Relaxed crystal structures

CoTcF6 (R-3), relaxed in r2SCAN:
{"group": "R-3", "cell": {"a": 5.067, "c": 13.697}, "sites": [["Co", "3a", 0, 0, 0], ["Tc", "3b", 0, 0, 0.5], ["F", "18f", 0.3074, 0.3413, 0.0848]]}

VMoF6 (R-3), relaxed in r2SCAN:
{"group": "R-3", "cell": {"a": 5.112, "c": 13.909}, "sites": [["V", "3a", 0, 0, 0], ["Mo", "3b", 0, 0, 0.5], ["F", "18f", 0.2937, 0.3225, 0.0821]]}

VWF6 (R-3), relaxed in r2SCAN:
{"group": "R-3", "cell": {"a": 5.1, "c": 14.285}, "sites": [["V", "3a", 0, 0, 0], ["W", "3b", 0, 0, 0.5], ["F", "18f", 0.3002, 0.3397, 0.0824]]}
